Relaxed structures: amorphous Hf86Si14 oxynitride with 50% N

A learned potential made each cell by melting and quenching, and DFT then relaxed it at 0 K.

A cell of the glass, with its volume free (Hf33N30O31Si5), relaxed in r2SCAN+rVV10:
99
Lattice="10.7594 0 0 0 10.7594 0 0 0 10.7594" pbc="T T T"
N 3.322 1.837 0.05
Hf 0.409 4.814 0.123
Hf 0.832 8.474 0.095
O 7.497 8.463 0.164
O 9.976 9.987 0.18
N 5.916 0.548 0.334
Hf 3.933 6.234 0.262
Hf 8.3 6.511 0.391
Si 6.216 4.452 0.562
N 10.411 6.773 0.617
O 2.319 4.579 0.747
Hf 5.605 9.278 0.893
Si 4.47 1.098 1.006
Hf 8.905 2.75 0.97
Hf 2.061 2.627 1.495
O 4.917 4.809 1.515
N 7.429 4.083 1.681
N 10.533 3.717 1.902
O 3.218 7.057 1.93
N 0.922 8.835 2.041
N 4.105 10.435 2.048
O 4.401 2.187 2.336
O 5.873 7.991 2.344
Hf 10.156 10.482 2.278
N 1.146 0.866 2.444
N 8.905 1.342 2.39
N 8.409 6.705 2.407
Hf 10.454 7.208 2.752
Hf 2.292 10.033 3.068
O 9.37 8.918 3.33
Hf 5.217 3.931 3.434
O 1.997 3.222 3.501
Hf 8.198 4.895 3.468
Si 3.111 6.699 3.496
Hf 7.398 8.291 3.505
Hf 0.061 2.47 3.6
O 6.796 10.327 3.601
O 1.448 6.559 3.747
Hf 5.076 0.717 3.772
O 6.436 2.241 3.878
N 3.806 5.277 4.114
O 10.154 0.586 4.408
Hf 8.112 1.249 4.358
N 6.513 5.22 4.443
N 3.86 7.83 4.544
N 8.952 3.228 4.616
O 3.339 0.123 4.715
N 9.796 5.888 4.792
N 1.269 9.109 4.928
O 4.227 2.704 5.062
Hf 2.628 4.025 5.303
N 7.111 7.838 5.464
N 0.527 3.302 5.567
Si 9.905 4.323 5.568
Hf 5.22 6.478 5.6
Hf 0.812 7.246 5.696
O 5.582 0.424 5.843
Hf 3.171 9.134 5.937
O 8.336 10.602 5.922
Hf 10.386 10.126 6.081
O 1.637 5.51 6.32
O 1.16 0.665 6.416
O 9.917 8.111 6.397
Hf 8.416 6.703 6.637
Hf 6.588 9.649 6.567
Hf 3.948 1.461 6.726
Si 0.922 2.214 6.804
O 4.182 5.108 6.804
O 9.373 4.779 7.073
N 5.007 8.202 7.216
N 2.423 2.793 7.304
N 2.127 7.928 7.349
O 6.563 5.943 7.408
O 3.517 10.474 7.565
O 10.507 2.101 7.915
N 7.238 3.026 7.943
Hf 2.537 5.953 8.059
O 10.026 10.219 8.169
O 4.758 2.302 8.316
Hf 5.679 4.313 8.354
N 8.284 7.646 8.521
N 6.833 10.19 8.532
Hf 9.036 3.336 8.607
Hf 6.179 7.524 8.855
Hf 3.145 8.999 8.917
O 1.157 4.785 8.974
Hf 6.647 1.422 9.323
Hf 8.532 9.488 9.35
Hf 2.728 3.168 9.384
N 3.867 4.93 9.36
Hf 0.143 0.744 9.628
N 1.678 10.055 9.825
N 8.697 1.608 9.924
O 2.261 7.19 9.952
O 9.106 4.595 10.229
N 4.655 8.189 10.214
O 6.013 3.236 10.294
N 6.351 5.824 10.267
N 0.77 2.561 10.439

A cell of the glass, with its volume free (Hf34N32O32Si6), relaxed in r2SCAN+rVV10:
104
Lattice="10.9114 0 0 0 10.9114 0 0 0 10.9114" pbc="T T T"
O 10.6 2.202 0.178
N 7.884 3.199 0.224
O 5.652 5.041 0.269
O 3.047 4.748 0.357
O 5.809 0.342 0.485
O 1.674 0.467 0.493
N 8.666 0.393 0.757
Hf 3.801 0.886 0.771
Hf 6.407 6.945 0.891
N 0.441 9.062 0.912
N 0.654 6.487 1.245
N 3.289 9.495 1.42
Hf 6.317 3.569 1.544
Hf 9.453 5.835 1.506
Si 1.65 10.105 1.485
O 4.632 2.556 1.593
Hf 2.754 6.111 1.637
Hf 9.327 2.355 1.724
O 4.635 6.897 2.022
Hf 7.104 0.235 2.093
N 6.673 8.693 2.09
O 7.4 5.582 2.374
O 9.39 7.583 2.535
N 9.839 4.174 2.631
N 2.791 1.258 2.902
N 7.451 2.187 2.88
Hf 0.459 8.048 2.932
O 5.164 10.843 2.906
O 2.717 4.725 3.023
O 1.064 10.147 3.029
Hf 4.76 8.652 3.094
O 5.563 4.081 3.42
O 10.004 1.444 3.468
Hf 3.812 3.153 3.54
N 2.358 7.396 3.624
Hf 7.898 8.516 3.687
Si 3.904 0.393 3.847
O 8.124 10.471 3.779
Hf 0.972 1.216 4.074
Hf 7.442 4.42 4.111
Si 10.578 4.153 4.205
O 0.127 5.794 4.395
N 1.106 3.25 4.643
N 3.727 9.823 4.628
Hf 8.409 1.389 4.932
O 4.407 1.571 4.872
Hf 2.241 5.512 4.894
N 6.138 8.511 4.869
O 0.214 8.561 4.887
O 8.581 6.986 5.001
N 9.235 3.744 5.209
Hf 2.348 8.567 5.424
N 3.624 4.009 5.593
N 6.597 5.434 5.694
O 7.025 2.796 5.798
N 1.642 0.526 5.869
O 6.872 0.3 6.146
N 3.435 6.862 6.139
Hf 10.302 7.101 6.169
Hf 5.243 10.006 6.182
N 9.553 0.35 6.276
Hf 7.081 7.421 6.443
Hf 2.91 2.16 6.492
O 1.185 5.877 6.661
Hf 4.803 5.217 6.791
Hf 8.165 4.496 6.901
Hf 0.324 10.469 7.138
N 8.896 8.33 7.17
O 0.988 8.443 7.195
N 4.33 0.807 7.422
O 3.468 9.238 7.365
Hf 6.215 2.011 7.537
N 9.709 5.66 7.641
Hf 8.274 10.286 7.617
O 6.271 9.099 7.673
Hf 0.437 4.369 7.891
N 2.046 2.985 8.124
Hf 2.373 7.006 8.129
N 7.029 6.1 8.157
Si 3.4 10.607 8.322
N 7.809 3.207 8.387
N 5.135 3.656 8.353
O 1.817 0.109 8.54
O 3.952 5.91 8.574
O 10.444 2.777 8.716
N 7.15 0.684 8.863
N 10.087 0.038 8.999
Hf 8.736 7.118 9.051
O 1.477 5.409 9.176
Hf 3.323 4.087 9.448
Hf 6.857 4.592 9.598
Hf 1.084 1.674 9.702
Hf 8.786 1.918 9.681
O 10.582 7.713 9.775
N 8.005 8.958 9.828
Hf 6.24 10.026 9.843
N 4.003 10.266 9.848
N 2.432 7.773 10.239
O 3.049 2.177 10.326
O 5.185 8.158 10.619
Si 3.662 8.84 10.746
Hf 9.64 9.853 10.657
N 8.174 6.13 10.793
Si 0.843 7.661 10.899

A cell of the glass, with its volume free (Hf32N30O29Si5), relaxed in r2SCAN+rVV10:
96
Lattice="10.7639 0 0 0 10.7639 0 0 0 10.7639" pbc="T T T"
O 1.005 0.244 0.067
Hf 10.285 4.497 0.11
Hf 6.88 9.516 0.073
N 1.465 3.583 0.192
O 8.471 5.828 0.196
Hf 2.485 1.71 0.311
O 6.006 5.1 0.284
N 5.641 8.003 0.54
Hf 5.599 1.503 0.932
Hf 4.117 4.655 0.932
Hf 1.843 7.304 0.994
N 8.428 8.259 0.997
O 9.35 1.063 1.079
Hf 6.949 6.621 1.473
N 0.347 8.713 1.536
O 3.807 0.805 1.76
N 6.455 10.542 1.751
Hf 0.281 0.032 1.956
O 1.431 1.701 2.124
N 10.196 4.314 2.082
Si 9.583 8.457 2.245
N 2.128 5.745 2.347
N 6.822 2.59 2.421
Hf 1.355 3.855 2.4
O 3.595 3.29 2.554
N 3.345 8.331 2.59
O 4.93 5.514 2.774
Hf 7.832 0.74 2.889
Hf 5.353 9.237 2.877
O 7.46 5.291 3.042
O 9.355 10.031 2.987
Hf 8.682 3.765 3.171
N 6.577 7.777 3.257
O 9.441 7.681 3.646
Hf 5.402 3.555 3.702
Hf 2.933 1.546 3.75
Hf 3.334 6.335 3.802
Si 2.692 9.163 3.908
N 1.592 10.476 3.901
O 9.141 1.898 4.016
O 1.446 3.004 4.228
N 6.942 10.342 4.301
N 4.869 1.801 4.486
Hf 6.724 6.379 4.688
O 4.129 9.815 4.689
Hf 8.499 9.095 4.937
O 9.386 4.225 5.029
O 2.345 7.916 4.961
N 3.279 4.871 5.264
N 6.205 4.387 5.472
Hf 5.679 0.413 5.647
O 2.627 1.506 5.845
Hf 1.092 0.193 5.939
N 8.137 7.159 5.911
Hf 9.259 2.367 6.004
N 5.206 7.109 5.971
N 9.792 10.407 6.059
O 7.174 1.865 6.219
Hf 1.792 3.643 6.187
O 0.312 2.031 6.623
Hf 3.526 8.178 6.697
Si 6.836 3.436 6.753
Hf 9.414 5.517 6.77
O 7.329 9.61 6.768
Hf 4.512 5.221 6.909
N 0.572 5.037 7.233
O 1.93 9.648 7.202
N 8.384 3.827 7.358
Hf 6.884 7.717 7.532
O 5.121 0.816 7.647
N 2.999 3.878 7.89
N 3.121 6.673 7.89
Hf 9.015 10.153 7.947
N 5.811 3.713 8.061
N 4.741 8.984 8.185
N 8.495 6.38 8.452
Hf 4.246 2.511 8.599
O 5.807 6.332 8.624
Si 4.477 10.542 8.779
Hf 1.871 5.391 8.893
O 10.446 9.048 8.892
O 9.395 0.963 9.033
N 2.997 0.656 9.144
O 7.835 8.871 9.109
Hf 1.574 9.86 9.288
Hf 7.405 4.777 9.36
Hf 4.404 7.408 9.707
Hf 9.43 7.456 9.991
N 8.741 3.351 10.189
O 5.21 10.651 10.211
N 0.415 6.367 10.286
O 2.667 8.591 10.265
O 7.22 1.124 10.391
Si 8.743 1.692 10.376
N 4.316 2.809 10.612
N 3.201 6.014 10.561

A cell of the glass, with its volume free (Hf34N32O32Si6), relaxed in r2SCAN+rVV10:
104
Lattice="10.8596 0 0 0 10.8596 0 0 0 10.8596" pbc="T T T"
Hf 7.284 8.222 0.017
N 7.418 3.97 0.16
O 1.347 10.365 0.403
N 0.852 6.15 0.483
Hf 8.591 2.229 0.737
Hf 0.682 3.995 0.824
Hf 5.738 3.031 1.13
N 6.381 9.832 1.278
Hf 2.679 0.706 1.353
N 3.877 4.288 1.445
N 6.29 7.009 1.438
Hf 10.518 9.587 1.48
Hf 7.809 5.561 1.603
N 9.471 0.542 1.665
N 3.105 7.078 1.814
Hf 4.66 8.619 1.894
N 1.451 2.289 2.019
O 9.794 3.334 2
Si 1.428 6.601 2.088
N 7.014 1.826 2.197
O 4.106 1.904 2.531
N 6.412 4.422 2.617
Hf 4.856 5.801 2.578
N 0.636 8.017 2.719
O 8.865 9.069 2.732
N 3.423 10.134 2.714
Hf 7.785 0.019 2.813
N 1.299 4.997 2.751
N 9.32 6.099 2.829
Hf 10.605 1.552 3.145
O 0.715 10.671 3.129
Hf 2.724 3.474 3.202
N 4.952 7.613 3.876
Hf 7.275 3.076 3.961
Hf 10.394 4.83 3.971
Hf 1.892 9.256 3.993
Hf 4.303 0.617 4.1
Hf 9.653 7.703 4.056
O 3.798 5.007 4.172
O 6.11 10.378 4.161
N 8.678 1.38 4.305
O 0.39 2.984 4.6
O 5.849 1.908 4.967
O 3.211 2.358 5.011
O 7.87 7.073 5.003
N 8.72 4.072 5.165
O 6.144 4.45 5.23
O 2.384 7.722 5.217
Hf 6.341 8.386 5.205
N 10.655 6.271 5.316
O 0.135 8.928 5.392
N 2.928 10.591 5.43
Hf 3.94 6.513 5.496
O 8.141 9.586 5.674
O 0.239 0.799 5.849
Hf 6.906 0.402 5.987
Hf 9.772 2.549 6.078
Hf 7.593 5.521 6.267
Hf 2 1.599 6.532
Hf 5.215 3.235 6.51
N 5.644 7.054 6.619
Hf 0.908 7.188 6.631
Hf 9.958 10.161 6.629
O 2.549 5.654 6.7
N 5.432 9.839 6.712
O 8.683 0.981 6.831
Si 3.694 10.081 6.882
N 6.088 1.671 7.577
N 0.536 2.944 7.642
O 3.487 3.085 7.591
O 6.241 4.499 7.733
N 3.209 8.725 7.85
N 3.122 0.516 7.936
O 8.777 3.2 7.949
O 8.552 5.877 8.017
O 10.101 8.177 7.965
Hf 2.017 4.477 8.297
O 0.617 5.943 8.251
Hf 5.18 8.277 8.289
N 0.317 10.424 8.43
O 8.576 10.171 8.536
Hf 7.945 1.281 8.783
Si 10.168 3.089 8.892
Hf 4.549 1.679 9.034
Si 9.938 9.438 9.122
Hf 7.236 5.208 9.323
Hf 2.072 9.991 9.299
O 6.343 7.031 9.461
N 3.425 5.549 9.557
O 6.208 9.619 9.591
O 1.251 8.139 9.689
Hf 10.392 6.688 9.778
N 9.619 1.814 9.874
O 10.295 4.379 9.946
O 4.82 3.372 10.092
N 2.073 3.361 10.245
N 6.627 1.315 10.395
Si 3.484 4.224 10.633
Hf 2.723 7.112 10.575
N 9.558 8.758 10.63
N 4.122 0.444 10.694
O 8.503 6.428 10.687
O 4.106 8.544 10.654
Si 5.795 10.729 10.807

A cell of the glass, with its volume free (Hf33N30O31Si5), relaxed in r2SCAN+rVV10:
99
Lattice="10.8122 0 0 0 10.8122 0 0 0 10.8122" pbc="T T T"
Hf 1.253 4.345 0.047
Hf 1.083 1.114 0.195
N 6.867 1.64 0.17
Hf 8.983 1.857 0.41
O 6.792 8.683 0.405
Hf 4.002 2.242 0.662
O 3.263 4.377 0.683
N 5.097 6.177 0.769
N 9.956 8.153 0.792
O 3.666 9.174 0.998
Hf 8.538 9.664 0.986
Si 2.109 8.733 1.155
O 7.838 6.007 1.271
O 1.123 10.034 1.445
O 8.246 3.43 1.549
N 5.469 3.566 1.581
Si 4.437 4.933 1.711
O 2.451 1.462 1.762
Hf 6.246 7.333 1.922
O 10.764 1.679 1.963
N 0.702 4.75 1.964
N 8.34 0.602 2.172
O 4.904 0.941 2.192
O 1.604 7.633 2.216
Hf 6.672 1.872 2.415
Hf 8.115 4.843 3.013
N 8.344 8.748 2.999
Hf 10.435 8.102 3.093
Hf 1.305 0.335 3.237
N 3.815 5.342 3.202
Hf 0.178 3.244 3.341
Hf 1.863 5.85 3.308
O 5.62 8.597 3.418
Hf 4.673 10.32 3.534
N 6.564 6.101 3.691
O 9.289 6.478 3.719
O 2.759 9.922 3.716
N 6.813 3.301 3.931
Hf 8.494 10.563 4.066
O 6.526 0.475 4.281
N 10.622 9.967 4.306
N 9.364 3.88 4.381
Hf 5.317 4.571 4.471
N 1.181 4.492 4.629
Hf 7.597 7.637 4.641
N 1.126 1.796 4.707
N 0.781 7.175 4.711
O 4.39 0.174 5.488
O 8.957 1.176 5.602
O 3.768 3.739 5.576
Hf 10.268 5.444 5.577
Hf 7.882 2.951 5.689
N 7.759 9.4 5.833
Hf 1.823 3.297 6.128
Hf 1.596 8.358 6.127
Hf 0.032 0.637 6.151
N 8.715 6.815 6.237
N 6.323 4.342 6.314
O 3.451 7.763 6.39
O 1.96 10.428 6.482
Hf 6.195 10.62 6.551
Si 3.394 0.351 6.826
N 8.888 4.218 6.976
O 6.112 7.432 7.054
O 6.434 1.727 7.174
O 3.206 1.94 7.179
Hf 9.156 8.58 7.203
N 0.77 4.842 7.263
O 0.341 2.198 7.354
Hf 4.792 3.533 7.384
Hf 7.443 5.635 7.41
Si 4.504 7.138 7.463
O 10.365 10.125 7.627
N 4.314 5.478 7.725
N 0.591 7.681 7.824
N 4.431 10.416 7.916
Hf 10.107 3.617 8.448
Si 0.861 6.07 8.485
O 6.868 10.144 8.545
N 4.48 7.781 9.094
N 8.785 8.216 9.145
Hf 5.966 1.16 9.286
Hf 6.604 8.166 9.251
N 5.189 3.307 9.484
N 7.157 6 9.455
O 1.675 10.633 9.519
O 8.368 3.24 9.607
N 10.427 5.415 9.602
N 2.116 5.769 9.598
Hf 0.024 9.238 9.665
Hf 3.479 9.639 9.693
Hf 4.072 5.674 9.762
O 2.314 2.545 10.275
O 4.373 0.549 10.363
O 10.712 2.745 10.364
O 1.786 8.356 10.404
Hf 9.029 6.599 10.505
N 9.829 0.044 10.558
Hf 6.799 4.055 10.677

A cell of the glass, with its volume free (Hf32N30O29Si5), relaxed in r2SCAN+rVV10:
96
Lattice="10.4998 0 0 0 10.4998 0 0 0 10.4998" pbc="T T T"
N 2.924 5.733 0.541
N 3.797 0.871 0.581
N 5.928 5.817 0.687
N 10.094 9.205 0.731
N 7.448 8.199 0.992
N 4.598 8.373 1.143
O 9.748 3.421 1.151
Hf 8.056 10.102 1.151
O 2.631 3.18 1.252
Hf 7.554 4.584 1.296
O 5.656 3.017 1.391
Hf 9.261 7.277 1.424
Si 4.364 10.004 1.464
N 6.034 0.194 1.573
Hf 4.402 4.659 1.594
Hf 1.157 4.609 1.835
O 0.535 6.444 2.206
N 0.788 1.404 2.303
Hf 6.091 7.432 2.332
Hf 0.651 9.912 2.405
Hf 2.78 1.553 2.486
N 2.786 9.93 2.547
N 8.113 6.131 2.779
N 8.566 0.588 2.907
Hf 6.596 1.671 3.018
N 7.717 3.393 3.127
Hf 9.674 2.452 3.17
N 5.371 5.518 3.23
O 2.877 4.829 3.262
O 9.738 8.364 3.277
O 4.611 1.629 3.566
O 7.079 8.853 3.691
N 0.33 4.158 3.774
O 4.451 8.247 3.829
Hf 10.434 6.51 4.26
Hf 7.164 5.171 4.412
Hf 3.942 6.366 4.448
O 1.926 7.437 4.501
Hf 8.851 9.689 4.545
O 0.468 10.153 4.492
O 2.49 1.128 4.708
Hf 2.736 9.315 4.723
O 6.757 1.23 5.031
Si 4.113 1.309 5.104
Hf 2.032 4.057 5.15
N 9.417 1.862 5.32
Hf 5.904 8.789 5.28
O 8.84 5.868 5.49
N 5.947 6.729 5.5
O 4.114 2.787 5.716
O 10.142 7.994 5.807
N 4.453 10.307 5.778
Si 7.815 2.12 5.899
N 0.877 5.531 5.976
N 7.486 3.776 6.056
O 3.586 5.189 6.079
Hf 0.642 0.871 6.221
Hf 9.862 4.02 6.348
N 7.655 9.234 6.287
O 3.63 7.906 6.412
N 1.151 2.844 6.491
O 1.871 9.625 6.611
Hf 1.35 7.305 6.943
Hf 8.549 7.42 7.076
Hf 4.951 6.446 7.322
O 7.871 1.781 7.517
O 9.902 10.379 7.563
Hf 3.886 3.191 7.669
Hf 3.815 9.704 7.866
N 7.133 6.136 7.983
O 3.206 1.195 8.12
Hf 7.038 4.037 8.126
Hf 7.605 10.34 8.112
O 5.036 4.728 8.273
N 10.268 6.947 8.273
N 9.372 4.129 8.379
O 5.541 2.475 8.515
O 2.541 6.303 8.465
O 5.676 10.445 8.716
N 4.938 7.883 8.792
O 8.175 8.554 8.853
N 2.533 3.603 9.087
Si 9.801 5.599 9.241
N 2.268 9.103 9.274
Hf 0.26 9.651 9.323
Si 2.241 5.141 9.598
N 0.441 1.177 9.693
Hf 6.774 7.176 9.797
Hf 2.34 1.749 9.886
Hf 9.369 2.475 9.852
N 7.988 0.841 10.041
O 7.405 3.325 10.078
O 0.656 5.141 10.136
Hf 3.443 7.634 10.183
Hf 5.93 1.567 10.278
N 8.667 5.927 10.463
